Relaxed structures from a DFT study of BHN(CH3)2 adsorbed on Mo(111)

They can include metastable forms and reference structures, such as a clean host or a free molecule. Learned potentials proposed many of the starting structures, and made any amorphous part.

A slab (BC2H7Mo84N), relaxed in rev-vdW-DF2 with the first 42 atoms held:
95
Lattice="11.7814 0 0 -5.8907 10.203 0 0 0 27.5" pbc="T T F"
Mo 9.257 0.486 6
Mo 1.683 1.943 6
Mo 5.891 3.401 6
Mo -1.683 4.859 6
Mo 2.525 6.316 6
Mo 6.732 7.774 6
Mo -0.841 9.231 6
Mo 6.732 0.972 6.909
Mo -0.841 2.429 6.909
Mo 3.366 3.887 6.909
Mo 7.574 5.344 6.909
Mo 0 6.802 6.909
Mo 4.208 8.26 6.909
Mo -3.366 9.717 6.909
Mo 0 0 7.818
Mo 4.208 1.458 7.818
Mo 8.415 2.915 7.818
Mo 0.842 4.373 7.818
Mo 5.049 5.83 7.818
Mo -2.525 7.288 7.818
Mo 1.683 8.745 7.818
Mo 9.257 0.486 8.727
Mo 1.683 1.943 8.727
Mo 5.891 3.401 8.727
Mo -1.683 4.859 8.727
Mo 2.525 6.316 8.727
Mo 6.732 7.774 8.727
Mo -0.841 9.231 8.727
Mo 6.732 0.972 9.636
Mo -0.841 2.429 9.636
Mo 3.366 3.887 9.636
Mo 7.574 5.344 9.636
Mo 0 6.802 9.636
Mo 4.208 8.26 9.636
Mo -3.366 9.717 9.636
Mo 0 0 10.545
Mo 4.208 1.458 10.545
Mo 8.415 2.915 10.545
Mo 0.842 4.373 10.545
Mo 5.049 5.83 10.545
Mo -2.525 7.288 10.545
Mo 1.683 8.745 10.545
Mo 9.258 0.486 11.468
Mo 1.68 1.944 11.467
Mo 5.89 3.4 11.468
Mo -1.684 4.858 11.462
Mo 2.525 6.32 11.457
Mo 6.73 7.774 11.462
Mo -0.841 9.232 11.466
Mo 6.731 0.967 12.399
Mo -0.841 2.422 12.402
Mo 3.362 3.887 12.403
Mo 7.577 5.341 12.395
Mo -0.001 6.796 12.387
Mo 4.202 8.255 12.409
Mo -3.372 9.714 12.4
Mo 4.2 1.46 13.284
Mo 8.418 2.909 13.292
Mo 0.83 4.384 13.265
Mo 5.048 5.833 13.289
Mo -2.53 7.284 13.285
Mo 1.672 8.738 13.274
Mo 5.875 10.197 13.299
Mo 9.228 0.469 14.3
Mo 1.652 1.956 14.293
Mo 5.896 3.404 14.288
Mo -1.673 4.834 14.286
Mo 2.516 6.312 14.275
Mo 6.732 7.773 14.29
Mo -0.84 9.247 14.289
Mo 6.725 0.981 15.025
Mo -0.838 2.427 15.035
Mo 3.363 3.855 15.013
Mo 7.582 5.338 15.021
Mo -0.057 6.798 15.024
Mo -3.372 9.719 15.018
Mo 4.215 8.264 15.056
Mo 4.188 1.455 15.735
Mo 8.412 2.907 15.744
Mo 5.081 5.835 15.726
Mo -2.549 7.29 15.743
Mo 0.861 4.385 15.825
Mo 1.655 8.732 15.788
Mo 5.881 10.201 15.754
B 1.895 6.536 16.527
H 1.999 7.641 17.26
H 3.724 4.715 17.585
N 1.733 5.447 17.604
H -0.243 6.046 18.1
C 2.94 4.999 18.316
C 0.686 5.752 18.61
H 2.723 4.104 18.92
H 3.325 5.802 18.972
H 0.495 4.865 19.234
H 1.009 6.587 19.259

A slab (BC2H7Mo84N), relaxed in rev-vdW-DF2 with the first 42 atoms held:
95
Lattice="11.7814 0 0 -5.8907 10.203 0 0 0 27.5" pbc="T T F"
Mo 9.257 0.486 6
Mo 1.683 1.943 6
Mo 5.891 3.401 6
Mo -1.683 4.859 6
Mo 2.525 6.316 6
Mo 6.732 7.774 6
Mo -0.841 9.231 6
Mo 6.732 0.972 6.909
Mo -0.841 2.429 6.909
Mo 3.366 3.887 6.909
Mo 7.574 5.344 6.909
Mo 0 6.802 6.909
Mo 4.208 8.26 6.909
Mo -3.366 9.717 6.909
Mo 0 0 7.818
Mo 4.208 1.458 7.818
Mo 8.415 2.915 7.818
Mo 0.842 4.373 7.818
Mo 5.049 5.83 7.818
Mo -2.525 7.288 7.818
Mo 1.683 8.745 7.818
Mo 9.257 0.486 8.727
Mo 1.683 1.943 8.727
Mo 5.891 3.401 8.727
Mo -1.683 4.859 8.727
Mo 2.525 6.316 8.727
Mo 6.732 7.774 8.727
Mo -0.841 9.231 8.727
Mo 6.732 0.972 9.636
Mo -0.841 2.429 9.636
Mo 3.366 3.887 9.636
Mo 7.574 5.344 9.636
Mo 0 6.802 9.636
Mo 4.208 8.26 9.636
Mo -3.366 9.717 9.636
Mo 0 0 10.545
Mo 4.208 1.458 10.545
Mo 8.415 2.915 10.545
Mo 0.842 4.373 10.545
Mo 5.049 5.83 10.545
Mo -2.525 7.288 10.545
Mo 1.683 8.745 10.545
Mo 9.255 0.483 11.456
Mo 1.682 1.943 11.462
Mo 5.89 3.404 11.467
Mo -1.683 4.859 11.469
Mo 2.525 6.318 11.467
Mo 6.731 7.771 11.468
Mo -0.843 9.231 11.463
Mo 6.733 0.97 12.387
Mo -0.846 2.423 12.404
Mo 3.367 3.887 12.402
Mo 7.569 5.339 12.403
Mo -0.002 6.794 12.399
Mo 4.202 8.258 12.41
Mo -3.365 9.711 12.395
Mo 4.205 1.456 13.285
Mo 8.402 2.905 13.269
Mo 0.837 4.372 13.286
Mo 5.045 5.843 13.3
Mo -2.533 7.281 13.292
Mo 1.673 8.752 13.269
Mo 5.887 10.196 13.287
Mo 9.249 0.484 14.273
Mo 1.694 1.944 14.28
Mo 5.9 3.419 14.294
Mo -1.72 4.839 14.295
Mo 2.508 6.331 14.301
Mo 6.727 7.781 14.301
Mo -0.841 9.208 14.283
Mo 6.683 0.985 15.024
Mo -0.828 2.451 15.009
Mo 3.37 3.887 15.02
Mo 7.573 5.336 15.039
Mo -0.015 6.784 15.02
Mo -3.361 9.712 15.02
Mo 4.206 8.247 15.06
Mo 4.186 1.452 15.743
Mo 0.841 4.373 15.738
Mo -2.535 7.285 15.744
Mo -5.867 10.191 15.725
Mo 8.419 2.883 15.82
Mo 5.035 5.832 15.752
Mo 1.658 8.754 15.791
B 8.607 0.493 16.524
H 2.401 9.632 17.259
H -0.815 1.565 17.579
N 8.844 1.57 17.599
H 6.785 1.702 18.099
C 10.133 1.567 18.309
C 7.759 1.657 18.607
H 10.241 2.479 18.919
H 10.215 0.678 18.962
H 7.892 2.558 19.224
H 7.771 0.765 19.261

A slab (BC2H7Mo84N), relaxed in rev-vdW-DF2 with the first 42 atoms held:
95
Lattice="11.7814 0 0 -5.8907 10.203 0 0 0 27.5" pbc="T T F"
Mo 9.257 0.486 6
Mo 1.683 1.943 6
Mo 5.891 3.401 6
Mo -1.683 4.859 6
Mo 2.525 6.316 6
Mo 6.732 7.774 6
Mo -0.841 9.231 6
Mo 6.732 0.972 6.909
Mo -0.841 2.429 6.909
Mo 3.366 3.887 6.909
Mo 7.574 5.344 6.909
Mo 0 6.802 6.909
Mo 4.208 8.26 6.909
Mo -3.366 9.717 6.909
Mo 0 0 7.818
Mo 4.208 1.458 7.818
Mo 8.415 2.915 7.818
Mo 0.842 4.373 7.818
Mo 5.049 5.83 7.818
Mo -2.525 7.288 7.818
Mo 1.683 8.745 7.818
Mo 9.257 0.486 8.727
Mo 1.683 1.943 8.727
Mo 5.891 3.401 8.727
Mo -1.683 4.859 8.727
Mo 2.525 6.316 8.727
Mo 6.732 7.774 8.727
Mo -0.841 9.231 8.727
Mo 6.732 0.972 9.636
Mo -0.841 2.429 9.636
Mo 3.366 3.887 9.636
Mo 7.574 5.344 9.636
Mo 0 6.802 9.636
Mo 4.208 8.26 9.636
Mo -3.366 9.717 9.636
Mo 0 0 10.545
Mo 4.208 1.458 10.545
Mo 8.415 2.915 10.545
Mo 0.842 4.373 10.545
Mo 5.049 5.83 10.545
Mo -2.525 7.288 10.545
Mo 1.683 8.745 10.545
Mo 9.251 0.485 11.455
Mo 1.685 1.939 11.464
Mo 5.891 3.399 11.46
Mo -1.681 4.86 11.463
Mo 2.526 6.322 11.467
Mo 6.729 7.779 11.467
Mo -0.84 9.233 11.467
Mo 6.731 0.966 12.404
Mo -0.846 2.42 12.401
Mo 3.366 3.879 12.393
Mo 7.569 5.349 12.395
Mo -0.004 6.8 12.398
Mo 4.214 8.261 12.395
Mo -3.367 9.715 12.398
Mo 4.212 1.449 13.291
Mo 8.408 2.924 13.285
Mo 0.832 4.366 13.282
Mo 5.051 5.82 13.283
Mo -2.527 7.296 13.29
Mo 1.693 8.749 13.297
Mo 5.871 10.193 13.283
Mo 9.265 0.492 14.309
Mo 1.674 1.911 14.283
Mo 5.89 3.395 14.284
Mo -1.692 4.873 14.283
Mo 2.495 6.3 14.273
Mo 6.736 7.81 14.3
Mo -0.831 9.225 14.305
Mo -0.82 2.455 15.02
Mo 3.353 3.876 15.006
Mo 7.564 5.359 15.016
Mo -0.01 6.793 15.027
Mo 4.253 8.143 15.044
Mo -3.368 9.726 15.035
Mo 6.708 0.985 15.052
Mo 8.377 2.952 15.724
Mo 0.84 4.354 15.738
Mo -2.522 7.292 15.743
Mo 4.194 1.451 15.752
Mo 5.054 5.771 15.754
Mo 1.675 8.755 15.759
Mo -0.004 0.085 15.856
B 3.635 9.971 16.456
H 3.334 8.671 16.79
N 10.373 0.213 17.634
H 9.856 2.266 17.592
H 5.158 8.464 18.133
C 10.057 1.467 18.331
C 4.841 9.387 18.639
H -0.866 1.801 18.934
H 9.174 1.335 18.984
H 3.975 9.159 19.285
H 5.669 9.754 19.264
